Relaxed crystal structures

Y3BiTe2 (Immm), relaxed in r2SCAN:
{"group": "Immm", "cell": {"a": 4.413, "b": 6.218, "c": 13.149}, "sites": [["Y", "2a", 0, 0, 0], ["Y", "4i", 0, 0, 0.3336], ["Bi", "2d", 0.5, 0, 0.5], ["Te", "4j", 0.5, 0, 0.1666]]}

BiZr4Te3 (P-6m2), relaxed in r2SCAN:
{"group": "P-6m2", "cell": {"a": 3.803, "c": 15.742}, "sites": [["Bi", "1c", "1/3", "2/3", 0], ["Te", "1d", "1/3", "2/3", 0.5], ["Te", "2i", "2/3", "1/3", 0.2522], ["Zr", "2g", 0, 0, 0.1282], ["Zr", "2g", 0, 0, 0.376]]}

Zr5Ge2Bi2 (Cmce), relaxed in r2SCAN:
{"group": "Cmce", "cell": {"a": 14.588, "b": 7.419, "c": 7.366}, "sites": [["Zr", "4a", 0, 0, 0], ["Zr", "16g", 0.122, 0.1622, 0.3324], ["Ge", "8f", 0, 0.1316, 0.6302], ["Bi", "8d", 0.2086, 0, 0]]}

Ba2InBi3 (Pnma), relaxed in r2SCAN:
{"group": "Pnma", "cell": {"a": 8.002, "b": 5.108, "c": 22.294}, "sites": [["Ba", "4c", 0.176, 0.25, 0.2132], ["Ba", "4c", 0.1828, 0.25, 0.4261], ["In", "4c", 0.4819, 0.25, 0.5605], ["Bi", "4c", 0.021, 0.25, 0.6569], ["Bi", "4c", 0.147, 0.25, 0.8162], ["Bi", "4c", 0.2224, 0.25, 0.0486]]}

CdSnBi2 (I-42d), relaxed in r2SCAN:
{"group": "I-42d", "cell": {"a": 6.767, "c": 13.365}, "sites": [["Cd", "4a", 0, 0, 0], ["Sn", "4b", 0, 0, 0.5], ["Bi", "8d", 0.2467, 0.25, 0.125]]}
